Relaxed structures from a DFT study of an O vacancy holding one H in amorphous In-Zn oxide (In:Zn = 1:1)

They can include metastable forms and reference structures, such as a clean host or a free molecule. Learned potentials proposed many of the starting structures, and made any amorphous part.

A periodic cell (HIn36O89Zn36, charge +1), relaxed in r2SCAN:
162
Lattice="12.7836 0 0 0 12.7836 0 0 0 12.7836" pbc="T T T"
O 8.162 5.279 0.221
O 5.343 6.935 0.195
O 2.156 3.752 0.288
Zn 8.664 0.711 0.434
In 10.315 5.613 0.359
In 7.491 7.268 0.421
Zn 0.988 2.252 0.522
O 10.723 0.998 0.587
Zn 6.011 2.462 0.585
O 9.624 7.758 0.57
In 4.146 12.537 0.561
Zn 1.557 10.301 0.733
Zn 5.61 9.788 0.791
O 12.147 6.37 0.928
O 2.485 6.665 1
O 7.94 2.583 1.054
O 10.819 10.409 1.123
In 11.632 8.396 1.209
H 7.176 9.231 1.176
Zn 10.696 2.844 1.286
In 1.048 5.135 1.464
In 8.747 10.398 1.515
In 11.962 12.325 1.493
O 12.525 3.393 1.683
O 5.467 4.073 1.676
O 4.255 8.859 1.84
O 2.742 11.424 1.839
O 0.78 0.881 1.992
O 5.551 11.553 1.973
O 8.547 12.425 1.994
O 3.891 1.274 2.103
In 7.743 4.431 2.156
O 9.974 4.438 2.235
Zn 5.022 6.998 2.169
O 0.649 9.243 2.152
O 7.019 6.725 2.502
In 2.302 7.912 2.689
In 3.956 3.261 2.906
O 2.025 3.847 3.147
In 2.375 0.229 3.231
In 4.237 10.421 3.244
In 5.777 0.457 3.304
O 0.885 6.401 3.322
In 0.231 2.436 3.497
O 11.08 8.409 3.524
O 8.437 9.785 3.545
O 11.526 11.76 3.451
Zn 12.297 10 3.684
In 9.589 12.734 3.69
O 3.928 6.782 3.786
Zn 7.159 8.177 3.768
O 10.846 1.786 3.885
O 5.438 2.354 4.064
O 8.16 4.025 4.162
In 10.248 3.827 4.327
O 4.096 12.273 4.348
In 11.882 6.723 4.387
O 2.841 9.242 4.361
O 5.712 9.39 4.447
O 7.396 12.67 4.49
O 1.334 1.169 4.773
O 12.447 4.071 4.829
Zn 9.68 8.874 4.832
Zn 7.14 10.723 4.773
In 1.54 5.142 4.898
Zn 6.689 3.236 5.186
Zn 4.424 5.64 5.247
Zn 8.113 5.789 5.222
O 10.2 5.839 5.198
Zn 4.351 8.256 5.316
O 6.21 5.15 5.465
O 8.07 7.766 5.491
O 3.203 4.241 5.619
O 12.754 9.922 5.628
Zn 1.879 10.246 5.632
O 9.817 12.395 5.712
Zn 10.991 1.189 5.874
O 0.375 6.637 6.038
Zn 11.258 11.099 6.302
Zn 4.139 12.662 6.258
O 10.407 2.957 6.399
O 2.381 11.79 6.611
In 7.899 0.079 6.651
O 7.292 2.212 6.712
O 10.194 9.466 6.714
O 7.46 10.748 6.685
In 1.334 0.845 6.905
Zn 12.135 3.797 6.854
O 4.72 7.102 6.869
Zn 0.434 8.385 6.885
O 12.11 0.057 7.039
O 8.313 4.988 7.164
Zn 10.03 6.013 7.195
O 5.807 12.753 7.171
O 3.487 1.498 7.345
In 8.104 8.9 7.348
O 2.304 8.966 7.371
O 0.896 2.87 7.511
In 6.261 5.576 7.51
In 2.925 3.626 7.628
Zn 5.603 1.891 7.7
In 8.866 3.021 7.859
O 5.064 3.905 8.017
O 2.306 5.633 7.984
O 9.226 0.895 8.205
O 11.479 5.126 8.167
O 9.21 7.363 8.346
Zn 2.399 10.746 8.25
Zn 6.037 11.159 8.34
In 3.282 7.423 8.444
Zn 10.654 8.728 8.601
Zn 11.223 0.628 8.655
O 12.47 8.09 8.714
In 0.488 6.036 8.9
O 6.729 9.316 8.909
O 4.121 11.412 9.04
O 1.437 0.58 9.126
In 3.526 0.769 9.508
O 6.547 5.976 9.5
O 11.45 2.292 9.617
O 5.417 1.662 9.688
Zn 0.714 2.481 9.65
O 8.882 3.974 9.741
Zn 8.511 6.024 9.711
O 2.907 2.97 9.797
O 7.277 11.963 9.776
O 1.386 10.613 9.881
Zn 9.003 0.092 9.99
Zn 6.125 7.777 10.042
In 4.949 3.787 10.1
O 9.797 9.635 10.115
In 11.031 4.296 10.188
O 1.803 7.132 10.248
O 4.25 8.255 10.151
O 0.398 4.462 10.324
O 10.956 12.476 10.461
In 0.686 8.819 10.609
In 7.595 10.143 10.789
In 3.762 10.338 10.821
Zn 6.504 0.588 10.908
O 10.15 6.13 10.932
In 0.99 12.407 10.974
Zn 2.143 4.24 11.235
O 3.851 5.266 11.231
Zn 9.897 8.015 11.288
O 7.676 8.05 11.28
O 8.376 1.313 11.384
Zn 11.258 1.501 11.501
O 3.112 12.398 11.496
O 0.468 1.553 11.599
O 6.184 3.676 11.733
In 10.81 10.752 11.704
In 8.298 3.419 11.754
O 11.822 8.823 11.827
O 5.59 10.43 11.816
In 3.317 7.253 11.932
O 2.406 9.255 12.096
O 10.446 3.596 12.169
O 8.74 11.076 12.284
O 5.729 0.785 12.629
O 0.135 11.416 12.599
Zn 5.108 5.023 12.752

A periodic cell (HIn36O89Zn36, charge +1), relaxed in HSE06:
162
Lattice="12.7836 0 0 0 12.7836 0 0 0 12.7836" pbc="T T T"
O 8.156 5.283 0.223
O 5.345 6.954 0.186
O 2.137 3.763 0.298
In 10.31 5.616 0.349
Zn 8.686 0.738 0.446
In 7.499 7.273 0.421
Zn 0.982 2.253 0.534
O 10.741 1.006 0.584
Zn 6.033 2.476 0.555
O 9.636 7.738 0.566
In 4.121 12.555 0.581
Zn 1.564 10.293 0.732
Zn 5.617 9.805 0.804
O 12.139 6.362 0.923
O 7.948 2.598 1.039
O 2.475 6.678 0.996
O 10.832 10.392 1.115
In 11.642 8.386 1.193
H 7.203 9.238 1.201
Zn 10.717 2.862 1.272
In 1.043 5.144 1.463
In 8.775 10.409 1.517
In 11.96 12.324 1.484
O 5.47 4.077 1.646
O 12.536 3.4 1.706
O 4.249 8.874 1.845
O 2.728 11.434 1.853
O 0.764 0.878 2.006
O 5.522 11.579 1.983
O 8.591 12.424 1.991
O 3.85 1.269 2.11
In 7.763 4.428 2.143
O 0.655 9.222 2.142
O 9.976 4.441 2.232
Zn 5.028 7.02 2.165
O 7.02 6.747 2.489
In 2.307 7.903 2.695
In 3.956 3.258 2.838
In 2.357 0.231 3.239
O 2.046 3.839 3.155
In 4.223 10.426 3.243
In 5.742 0.454 3.338
O 0.883 6.388 3.311
O 11.519 11.756 3.427
In 0.229 2.43 3.504
O 11.088 8.4 3.525
O 8.455 9.799 3.539
Zn 12.299 9.994 3.672
In 9.604 12.742 3.688
O 3.932 6.787 3.787
Zn 7.177 8.201 3.754
O 10.837 1.796 3.887
O 5.435 2.371 4.015
O 8.161 4.044 4.147
In 10.247 3.832 4.321
In 11.888 6.726 4.375
O 2.841 9.248 4.356
O 5.712 9.407 4.429
O 4.072 12.273 4.354
O 7.383 12.679 4.48
O 1.315 1.153 4.776
O 12.452 4.05 4.83
Zn 9.687 8.876 4.83
Zn 7.15 10.726 4.77
In 1.525 5.127 4.877
Zn 6.686 3.238 5.16
Zn 8.109 5.791 5.236
O 10.218 5.831 5.186
Zn 4.416 5.641 5.259
Zn 4.365 8.256 5.295
O 6.202 5.142 5.484
O 8.075 7.774 5.486
O 12.757 9.919 5.62
O 3.166 4.283 5.665
Zn 1.883 10.23 5.654
O 9.807 12.409 5.699
Zn 10.978 1.2 5.875
O 0.381 6.637 6.002
Zn 11.266 11.11 6.3
Zn 4.122 12.652 6.274
O 10.401 2.969 6.4
In 7.889 0.083 6.635
O 2.366 11.788 6.632
O 7.273 2.213 6.705
O 10.198 9.481 6.715
O 7.477 10.754 6.681
In 1.327 0.842 6.91
Zn 12.139 3.798 6.861
O 4.706 7.099 6.866
Zn 0.435 8.365 6.885
O 12.101 0.072 7.043
O 8.31 4.99 7.169
Zn 10.046 5.999 7.187
O 5.805 12.744 7.17
In 8.121 8.908 7.341
O 3.479 1.501 7.353
O 2.294 8.963 7.389
O 0.897 2.856 7.519
In 6.245 5.558 7.515
In 2.907 3.634 7.645
Zn 5.59 1.884 7.706
In 8.851 3.021 7.838
O 5.045 3.905 8.047
O 2.295 5.636 8.042
O 9.206 0.901 8.195
O 11.497 5.126 8.179
O 9.23 7.37 8.317
Zn 2.377 10.743 8.275
In 3.279 7.421 8.437
Zn 6.052 11.161 8.352
Zn 10.666 8.726 8.598
Zn 11.204 0.626 8.664
O 12.481 8.072 8.719
O 6.762 9.322 8.905
In 0.486 6.038 8.95
O 1.446 0.564 9.137
O 4.109 11.396 9.056
In 3.517 0.748 9.493
O 6.574 6.01 9.466
O 11.461 2.283 9.635
O 5.386 1.641 9.694
Zn 0.719 2.469 9.662
O 8.898 3.955 9.723
Zn 8.528 6.015 9.669
O 2.89 2.961 9.804
O 7.27 11.955 9.802
O 1.323 10.619 9.878
Zn 8.981 0.107 9.99
Zn 6.136 7.79 10.034
In 4.912 3.747 10.114
O 4.245 8.243 10.136
O 9.813 9.62 10.122
In 11.03 4.283 10.187
O 0.385 4.46 10.344
O 1.792 7.135 10.287
O 10.924 12.464 10.463
In 0.693 8.822 10.613
In 7.612 10.136 10.796
In 3.801 10.325 10.833
Zn 6.488 0.582 10.926
O 10.148 6.116 10.921
In 1.02 12.394 10.992
Zn 2.14 4.248 11.245
O 3.857 5.259 11.232
Zn 9.893 8.003 11.291
O 7.677 8.06 11.294
O 8.354 1.321 11.391
Zn 11.28 1.464 11.495
O 3.124 12.368 11.509
O 0.486 1.528 11.61
In 8.308 3.425 11.737
O 6.203 3.683 11.695
In 10.813 10.74 11.698
O 11.839 8.828 11.828
O 5.616 10.398 11.813
In 3.314 7.25 11.93
O 2.428 9.267 12.079
O 10.435 3.615 12.168
O 8.758 11.047 12.287
O 5.683 0.801 12.631
O 0.136 11.422 12.604
Zn 5.159 5.047 12.72

A periodic cell (HIn36O89Zn36, net moment 1 μB), relaxed in r2SCAN:
162
Lattice="12.7836 0 0 0 12.7836 0 0 0 12.7836" pbc="T T T"
Zn 5.064 5.017 0.009
O 8.183 5.314 0.185
O 5.349 6.941 0.183
O 2.164 3.754 0.297
In 7.488 7.359 0.293
In 10.335 5.605 0.367
Zn 8.67 0.828 0.522
Zn 0.976 2.261 0.536
O 9.626 7.769 0.493
O 10.699 1.031 0.601
Zn 5.986 2.467 0.591
Zn 5.295 9.887 0.6
In 3.982 12.63 0.594
Zn 1.466 10.317 0.778
O 12.115 6.406 1.045
O 2.47 6.665 0.996
O 7.897 2.63 1.076
O 10.668 10.424 1.112
In 8.519 10.459 1.093
Zn 10.703 2.86 1.341
In 11.542 8.429 1.302
In 1.054 5.151 1.474
In 11.864 12.371 1.587
O 12.535 3.44 1.663
O 5.433 4.073 1.705
O 4.199 8.866 1.81
O 2.661 11.425 1.899
O 5.455 11.554 1.899
O 8.415 12.362 1.938
O 0.738 0.898 2.024
In 7.728 4.514 2.138
H 7.632 9.156 2.052
O 3.819 1.287 2.163
O 9.963 4.463 2.238
Zn 5.106 7.052 2.178
O 0.605 9.243 2.201
O 7.071 6.729 2.458
In 2.296 7.915 2.681
In 3.957 3.264 2.98
O 2.024 3.868 3.17
In 4.217 10.42 3.235
In 2.316 0.22 3.289
In 5.759 0.423 3.287
O 0.931 6.405 3.356
In 0.253 2.512 3.506
O 11.473 11.694 3.513
O 11.096 8.35 3.588
Zn 7.356 8.361 3.611
O 10.987 1.88 3.826
O 3.961 6.801 3.76
Zn 12.312 9.957 3.759
In 9.34 12.053 3.755
O 8.632 10.078 4.02
O 5.446 2.31 4.088
O 8.141 4.011 4.134
In 10.211 3.787 4.337
In 11.883 6.603 4.373
O 2.849 9.23 4.377
O 5.718 9.361 4.385
O 4.077 12.254 4.363
O 7.279 12.583 4.559
O 1.323 1.207 4.81
O 12.452 4.175 4.848
In 1.572 5.175 4.955
Zn 9.773 8.835 4.953
Zn 6.98 10.673 4.999
Zn 6.728 3.187 5.192
Zn 4.444 5.64 5.203
Zn 8.084 5.796 5.164
O 10.164 5.803 5.194
Zn 4.393 8.227 5.282
O 6.208 5.112 5.43
O 8.056 7.763 5.429
Zn 11.006 1.121 5.644
O 3.243 4.222 5.588
O 12.762 9.945 5.691
Zn 1.908 10.23 5.667
O 9.772 12.397 5.76
O 0.374 6.661 6.055
Zn 4.135 12.681 6.269
O 10.395 2.863 6.412
Zn 11.248 11.116 6.383
O 2.379 11.788 6.64
In 7.892 0.066 6.721
O 7.326 2.175 6.741
Zn 12.101 3.746 6.837
O 10.206 9.466 6.812
In 1.308 0.844 6.926
O 4.751 7.115 6.867
Zn 0.452 8.392 6.898
O 7.413 10.738 6.875
O 12.071 0.091 7.011
O 8.293 4.912 7.121
Zn 9.991 5.924 7.193
O 5.784 12.74 7.223
In 8.081 8.834 7.327
O 3.462 1.484 7.359
O 2.315 8.985 7.419
O 0.901 2.894 7.504
In 6.27 5.521 7.471
In 2.945 3.611 7.611
Zn 5.61 1.871 7.729
In 8.89 2.974 7.917
O 2.356 5.644 7.925
O 5.074 3.843 7.956
O 11.487 5.107 8.142
O 9.184 7.298 8.317
Zn 2.422 10.77 8.289
O 9.136 0.8 8.398
Zn 6.008 11.145 8.443
In 3.326 7.441 8.464
Zn 11.134 0.625 8.628
Zn 10.669 8.616 8.568
O 12.499 8.054 8.734
In 0.525 6.002 8.838
O 6.74 9.213 8.94
O 1.416 0.608 9.121
O 4.111 11.424 9.153
O 6.361 5.838 9.489
In 3.498 0.836 9.564
O 11.394 2.31 9.578
Zn 0.679 2.503 9.619
O 5.42 1.691 9.713
O 2.943 3.01 9.783
O 8.86 4.057 9.754
Zn 8.466 6.094 9.826
O 7.143 11.831 9.939
Zn 6.089 7.683 10.04
O 1.439 10.612 9.958
In 5.01 3.891 10.063
O 9.934 9.559 10.122
In 11.047 4.303 10.178
O 1.858 7.117 10.201
O 4.266 8.334 10.23
Zn 8.954 12.74 10.215
O 0.428 4.458 10.287
O 11.277 12.465 10.436
In 0.709 8.773 10.6
In 7.85 9.943 10.663
Zn 6.476 0.614 10.94
In 3.593 10.424 10.941
In 0.811 12.462 10.931
O 10.345 6.103 10.968
O 7.863 7.652 10.989
Zn 2.159 4.207 11.237
O 3.841 5.277 11.25
Zn 10.117 7.959 11.298
O 8.33 1.355 11.425
Zn 11.238 1.578 11.513
O 2.976 12.521 11.515
O 0.443 1.643 11.589
In 10.972 10.773 11.71
In 8.282 3.461 11.764
O 6.162 3.687 11.758
In 3.32 7.25 11.945
O 11.913 8.841 11.9
O 8.964 11.366 11.93
O 10.445 3.558 12.167
O 2.303 9.21 12.165
O 5.63 0.788 12.645
O 6.954 9.549 12.591
O 0.109 11.489 12.688

A periodic cell (HIn36O89Zn36, net moment 1 μB), relaxed in HSE06:
162
Lattice="12.7836 0 0 0 12.7836 0 0 0 12.7836" pbc="T T T"
O 8.177 5.32 0.183
O 5.356 6.966 0.172
O 2.16 3.76 0.317
In 7.501 7.373 0.295
In 10.33 5.607 0.352
Zn 8.687 0.848 0.535
O 9.644 7.748 0.485
O 10.713 1.039 0.603
Zn 0.975 2.261 0.552
Zn 6.015 2.481 0.564
Zn 5.316 9.887 0.622
In 3.977 12.625 0.598
Zn 1.47 10.313 0.779
O 12.117 6.4 1.004
O 2.47 6.673 0.992
O 7.914 2.65 1.065
O 10.684 10.402 1.084
In 8.551 10.464 1.062
Zn 10.724 2.878 1.339
In 11.555 8.416 1.28
In 1.049 5.16 1.463
In 11.855 12.366 1.576
O 12.55 3.449 1.686
O 5.443 4.085 1.668
O 4.199 8.871 1.824
O 2.654 11.432 1.909
O 5.433 11.57 1.919
O 8.461 12.344 1.925
O 0.717 0.893 2.039
H 7.715 9.159 2.029
In 7.752 4.525 2.126
O 3.781 1.275 2.153
O 9.969 4.481 2.233
Zn 5.104 7.059 2.175
O 0.606 9.222 2.191
O 7.07 6.752 2.443
In 2.298 7.903 2.682
In 3.956 3.256 2.879
O 2.049 3.856 3.179
In 4.199 10.422 3.236
In 2.299 0.224 3.286
In 5.718 0.413 3.318
O 0.92 6.392 3.329
In 0.256 2.512 3.517
O 11.443 11.678 3.482
O 11.094 8.336 3.585
Zn 7.356 8.369 3.621
Zn 12.302 9.946 3.744
O 10.993 1.919 3.834
O 3.955 6.793 3.766
In 9.319 12.019 3.755
O 5.445 2.329 4.018
O 8.617 10.066 4.049
O 8.147 4.035 4.12
In 10.215 3.806 4.333
In 11.892 6.612 4.374
O 2.839 9.233 4.369
O 5.706 9.37 4.381
O 4.05 12.254 4.369
O 7.259 12.576 4.548
O 1.308 1.191 4.81
O 12.465 4.169 4.853
In 1.566 5.168 4.92
Zn 9.771 8.821 4.96
Zn 6.969 10.668 5.021
Zn 6.722 3.186 5.157
Zn 4.435 5.632 5.222
Zn 8.083 5.792 5.19
O 10.185 5.802 5.197
Zn 4.387 8.222 5.269
O 6.2 5.101 5.449
O 8.056 7.761 5.449
Zn 10.982 1.14 5.643
O 3.2 4.265 5.647
O 12.759 9.94 5.679
Zn 1.901 10.221 5.676
O 9.755 12.413 5.739
O 0.399 6.671 6.011
Zn 4.11 12.678 6.285
O 10.388 2.882 6.42
Zn 11.251 11.129 6.373
In 7.882 0.072 6.706
O 7.307 2.176 6.73
O 2.358 11.788 6.65
Zn 12.107 3.756 6.841
O 10.21 9.478 6.815
In 1.296 0.844 6.93
O 4.731 7.105 6.867
Zn 0.457 8.375 6.9
O 7.428 10.747 6.888
O 12.057 0.104 7.009
O 8.288 4.917 7.129
Zn 9.999 5.914 7.204
O 5.781 12.735 7.211
In 8.101 8.846 7.333
O 3.45 1.489 7.369
O 2.312 8.981 7.429
O 0.896 2.878 7.519
In 6.255 5.503 7.477
In 2.921 3.618 7.634
Zn 5.593 1.864 7.734
In 8.872 2.975 7.898
O 5.053 3.844 7.981
O 2.34 5.645 7.998
O 11.508 5.113 8.157
O 9.199 7.308 8.308
Zn 2.418 10.768 8.297
O 9.122 0.805 8.387
In 3.316 7.436 8.463
Zn 6.018 11.154 8.455
Zn 11.125 0.628 8.639
Zn 10.682 8.622 8.567
O 12.512 8.044 8.742
In 0.523 6.002 8.905
O 6.769 9.219 8.942
O 1.418 0.593 9.127
O 4.105 11.419 9.159
O 6.384 5.854 9.469
In 3.482 0.827 9.562
O 11.402 2.304 9.601
Zn 0.679 2.496 9.633
O 5.392 1.675 9.717
O 8.872 4.034 9.739
O 2.932 3 9.794
Zn 8.464 6.101 9.815
Zn 6.094 7.691 10.028
O 1.437 10.609 9.97
O 7.133 11.822 9.965
In 4.986 3.865 10.068
O 9.938 9.551 10.125
In 11.041 4.291 10.176
O 1.848 7.12 10.242
O 4.256 8.319 10.21
Zn 8.924 12.749 10.211
O 0.415 4.452 10.32
O 11.306 12.45 10.436
In 0.723 8.778 10.609
In 7.86 9.938 10.667
In 3.59 10.424 10.938
In 0.821 12.456 10.94
Zn 6.458 0.613 10.957
O 10.333 6.088 10.953
O 7.864 7.663 10.999
O 3.854 5.272 11.247
Zn 2.166 4.205 11.255
Zn 10.12 7.948 11.295
O 8.317 1.357 11.433
Zn 11.261 1.56 11.516
O 2.982 12.51 11.521
O 0.463 1.628 11.602
O 6.186 3.69 11.72
In 10.983 10.765 11.693
In 8.298 3.461 11.752
In 3.322 7.247 11.943
O 11.923 8.844 11.884
O 8.986 11.357 11.909
O 10.441 3.571 12.169
O 2.325 9.213 12.162
O 6.971 9.56 12.595
O 5.609 0.798 12.659
O 0.11 11.491 12.691
Zn 5.132 5.048 12.752

A periodic cell (HIn36O89Zn36, charge -1), relaxed in r2SCAN:
162
Lattice="12.7836 0 0 0 12.7836 0 0 0 12.7836" pbc="T T T"
O 7.112 9.493 0.036
O 5.343 6.945 0.144
O 8.187 5.295 0.179
O 2.143 3.753 0.287
In 7.497 7.337 0.333
In 10.332 5.588 0.367
Zn 8.67 0.743 0.455
Zn 0.956 2.256 0.52
O 9.654 7.724 0.522
Zn 5.318 9.953 0.53
O 10.702 1.018 0.608
Zn 5.976 2.45 0.564
In 4 12.583 0.579
Zn 1.505 10.304 0.715
O 12.129 6.376 1.022
O 2.467 6.691 0.976
O 7.891 2.603 1.053
O 10.718 10.4 1.163
Zn 10.686 2.841 1.321
In 11.586 8.409 1.284
In 8.59 10.414 1.349
In 1.055 5.147 1.473
In 11.896 12.361 1.57
O 12.519 3.422 1.674
O 5.398 4.039 1.659
O 4.217 8.867 1.806
O 2.671 11.407 1.892
O 0.76 0.9 2.014
O 5.5 11.572 1.955
O 8.454 12.409 1.969
In 7.707 4.464 2.129
Zn 5.047 7.031 2.117
O 3.821 1.258 2.158
O 9.953 4.434 2.234
H 7.7 8.953 2.227
O 0.64 9.249 2.172
O 6.989 6.574 2.453
In 2.308 7.93 2.684
In 3.935 3.244 2.939
O 2.01 3.859 3.161
In 4.249 10.409 3.231
In 2.323 0.193 3.288
In 5.752 0.434 3.316
O 0.924 6.411 3.347
In 0.234 2.471 3.503
O 11.571 11.753 3.525
Zn 7.217 8.187 3.623
O 11.117 8.371 3.567
Zn 12.333 9.982 3.735
O 3.954 6.802 3.752
In 9.455 12.305 3.763
O 10.935 1.818 3.859
O 8.799 10.29 3.864
O 5.429 2.336 4.079
O 8.142 3.99 4.136
In 10.213 3.775 4.328
In 11.878 6.638 4.381
O 2.868 9.243 4.399
O 5.753 9.359 4.398
O 4.074 12.24 4.388
O 7.304 12.648 4.573
O 1.325 1.187 4.809
O 12.441 4.134 4.834
Zn 7.121 10.673 4.849
In 1.553 5.158 4.937
Zn 9.739 8.938 4.858
Zn 6.711 3.2 5.194
Zn 4.441 5.638 5.188
Zn 8.107 5.792 5.157
O 10.173 5.795 5.187
Zn 4.4 8.238 5.284
O 6.217 5.143 5.419
O 8.091 7.798 5.368
O 3.232 4.235 5.589
Zn 11.027 1.156 5.736
O 12.78 9.942 5.677
Zn 1.938 10.22 5.727
O 9.793 12.427 5.804
O 0.374 6.653 6.046
Zn 4.142 12.623 6.309
O 10.384 2.893 6.419
Zn 11.27 11.117 6.372
In 7.871 0.049 6.721
O 7.285 2.176 6.741
O 2.393 11.77 6.715
Zn 12.102 3.756 6.842
O 10.203 9.475 6.778
O 7.402 10.713 6.774
In 1.332 0.835 6.936
O 4.749 7.12 6.859
Zn 0.425 8.394 6.904
O 12.092 0.089 7.038
O 8.294 4.919 7.106
Zn 9.99 5.933 7.194
In 8.091 8.861 7.317
O 5.781 12.699 7.284
O 3.487 1.486 7.362
O 0.907 2.897 7.479
In 6.27 5.532 7.465
O 2.281 8.989 7.461
In 2.941 3.615 7.611
Zn 5.583 1.86 7.728
In 8.862 2.969 7.912
O 5.069 3.862 7.949
O 2.345 5.644 7.936
O 11.483 5.113 8.138
O 9.168 7.312 8.303
O 9.109 0.815 8.375
Zn 2.349 10.761 8.417
In 3.317 7.441 8.461
Zn 6.011 11.112 8.476
Zn 11.117 0.62 8.632
Zn 10.644 8.653 8.575
O 12.452 8.027 8.712
In 0.515 6.014 8.852
O 6.783 9.254 8.972
O 1.42 0.66 9.124
O 4.066 11.374 9.211
O 11.392 2.322 9.543
O 6.392 5.843 9.479
In 3.493 0.831 9.6
Zn 0.665 2.506 9.614
O 5.416 1.691 9.71
O 8.852 4.055 9.745
O 2.95 3.022 9.782
Zn 8.468 6.109 9.836
O 0.96 10.709 9.754
Zn 6.115 7.69 10.031
O 7.169 11.808 9.974
In 5.002 3.899 10.053
In 11.034 4.3 10.165
O 1.824 7.146 10.193
O 4.29 8.28 10.189
O 9.914 9.568 10.152
Zn 8.985 12.715 10.213
O 0.418 4.455 10.286
O 11.09 12.511 10.455
In 0.697 8.841 10.552
In 7.851 9.949 10.802
Zn 6.485 0.61 10.923
In 0.837 12.457 10.928
O 10.324 6.101 10.955
O 7.855 7.667 11.019
In 3.978 10.435 11.105
Zn 2.155 4.217 11.227
O 3.824 5.292 11.234
Zn 10.129 7.959 11.32
O 8.326 1.353 11.397
Zn 11.207 1.566 11.498
O 2.945 12.557 11.501
O 0.404 1.628 11.582
O 6.156 3.692 11.74
In 10.951 10.778 11.734
In 8.275 3.45 11.757
In 3.294 7.289 11.907
O 11.909 8.838 11.9
O 2.292 9.297 12.011
O 8.955 11.361 12.06
O 10.443 3.547 12.152
O 5.62 0.778 12.619
O 0.098 11.488 12.67
Zn 5.057 5.028 12.766

A periodic cell (HIn36O89Zn36, charge -1), relaxed in HSE06:
162
Lattice="12.7836 0 0 0 12.7836 0 0 0 12.7836" pbc="T T T"
O 8.186 5.304 0.181
O 5.357 6.959 0.163
O 2.147 3.753 0.304
In 7.51 7.354 0.309
In 10.335 5.595 0.352
Zn 8.675 0.819 0.54
Zn 0.956 2.253 0.534
O 9.666 7.721 0.493
Zn 5.297 9.943 0.523
O 10.699 1.034 0.624
Zn 6.003 2.479 0.555
In 4.002 12.586 0.578
Zn 1.491 10.312 0.713
O 2.444 6.708 0.948
O 12.122 6.383 1.014
O 7.904 2.638 1.069
In 8.592 10.424 1.139
O 10.722 10.391 1.114
Zn 10.723 2.866 1.338
In 11.586 8.409 1.26
In 1.057 5.161 1.454
In 11.852 12.358 1.579
O 12.55 3.444 1.684
O 5.424 4.072 1.654
O 4.211 8.869 1.816
O 2.659 11.418 1.89
O 0.717 0.888 2.033
O 5.466 11.588 1.964
O 8.486 12.331 1.952
O 3.779 1.255 2.144
In 7.743 4.513 2.125
H 7.844 9.063 2.117
O 9.968 4.468 2.23
Zn 5.112 7.077 2.157
O 0.633 9.233 2.163
O 7.064 6.7 2.454
In 2.318 7.919 2.666
In 3.946 3.235 2.864
O 2.048 3.855 3.17
In 4.222 10.413 3.222
In 2.3 0.201 3.272
In 5.708 0.41 3.342
O 0.939 6.398 3.316
In 0.262 2.501 3.512
O 11.471 11.691 3.501
Zn 7.363 8.345 3.631
O 11.114 8.346 3.586
Zn 12.329 9.952 3.733
O 10.996 1.911 3.841
O 3.958 6.793 3.75
In 9.346 12.058 3.782
O 5.436 2.332 4.018
O 8.15 4.024 4.12
O 8.656 10.111 4.079
In 10.22 3.805 4.327
In 11.902 6.614 4.357
O 2.856 9.243 4.383
O 5.73 9.36 4.378
O 4.038 12.238 4.387
O 7.26 12.594 4.576
O 1.318 1.178 4.804
O 12.468 4.17 4.838
In 1.569 5.171 4.913
Zn 9.791 8.839 4.961
Zn 6.99 10.67 5.012
Zn 6.715 3.19 5.153
Zn 4.438 5.63 5.202
Zn 8.092 5.793 5.179
O 10.192 5.805 5.184
Zn 4.398 8.22 5.255
O 6.205 5.111 5.434
O 8.075 7.767 5.447
O 3.204 4.267 5.638
Zn 10.988 1.151 5.658
O 12.779 9.945 5.673
Zn 1.938 10.212 5.732
O 9.762 12.426 5.767
O 0.407 6.677 5.991
Zn 4.102 12.642 6.315
O 10.383 2.897 6.41
Zn 11.277 11.132 6.378
In 7.868 0.072 6.721
O 7.277 2.183 6.726
O 2.362 11.778 6.719
Zn 12.107 3.761 6.835
O 10.22 9.488 6.823
In 1.307 0.84 6.936
O 4.73 7.104 6.853
Zn 0.445 8.378 6.901
O 7.417 10.74 6.89
O 12.062 0.116 7.013
O 8.29 4.921 7.118
Zn 10.002 5.92 7.195
O 5.769 12.711 7.249
In 8.111 8.858 7.346
O 3.464 1.493 7.373
O 0.902 2.887 7.489
In 6.253 5.507 7.463
O 2.288 8.993 7.472
In 2.92 3.622 7.63
Zn 5.573 1.86 7.732
In 8.857 2.978 7.889
O 5.05 3.854 7.97
O 2.332 5.646 7.989
O 11.506 5.114 8.148
O 9.197 7.308 8.304
O 9.092 0.837 8.368
Zn 2.335 10.771 8.42
In 3.313 7.438 8.458
Zn 6.013 11.138 8.486
Zn 11.099 0.64 8.622
Zn 10.679 8.634 8.579
O 12.486 8.01 8.717
In 0.519 6.008 8.909
O 6.784 9.225 8.972
O 1.416 0.649 9.128
O 4.057 11.376 9.216
O 6.397 5.831 9.458
In 3.48 0.837 9.593
O 11.398 2.321 9.563
Zn 0.661 2.499 9.624
O 5.399 1.677 9.717
O 8.866 4.033 9.738
O 2.946 3.018 9.79
Zn 8.473 6.094 9.814
O 0.961 10.711 9.779
Zn 6.114 7.665 10.032
O 7.16 11.809 9.984
In 4.993 3.881 10.06
O 9.927 9.548 10.138
In 11.036 4.287 10.167
O 1.826 7.146 10.225
O 4.284 8.26 10.183
Zn 8.97 12.729 10.226
O 0.414 4.447 10.314
O 11.066 12.511 10.443
In 0.719 8.84 10.559
In 7.858 9.924 10.736
Zn 6.475 0.61 10.949
In 0.863 12.46 10.946
O 10.344 6.081 10.952
O 7.871 7.638 11.002
In 3.964 10.448 11.101
Zn 2.17 4.212 11.243
O 3.843 5.285 11.237
Zn 10.137 7.942 11.303
O 8.319 1.348 11.439
Zn 11.213 1.548 11.505
O 2.953 12.578 11.501
O 0.407 1.614 11.596
O 6.182 3.697 11.718
In 10.981 10.768 11.688
In 8.292 3.45 11.753
In 3.302 7.287 11.904
O 11.924 8.841 11.88
O 2.299 9.305 12.009
O 8.975 11.312 11.987
O 10.438 3.555 12.16
O 5.615 0.798 12.648
Zn 5.108 5.054 12.747
O 7.058 9.483 12.71
O 0.084 11.507 12.672
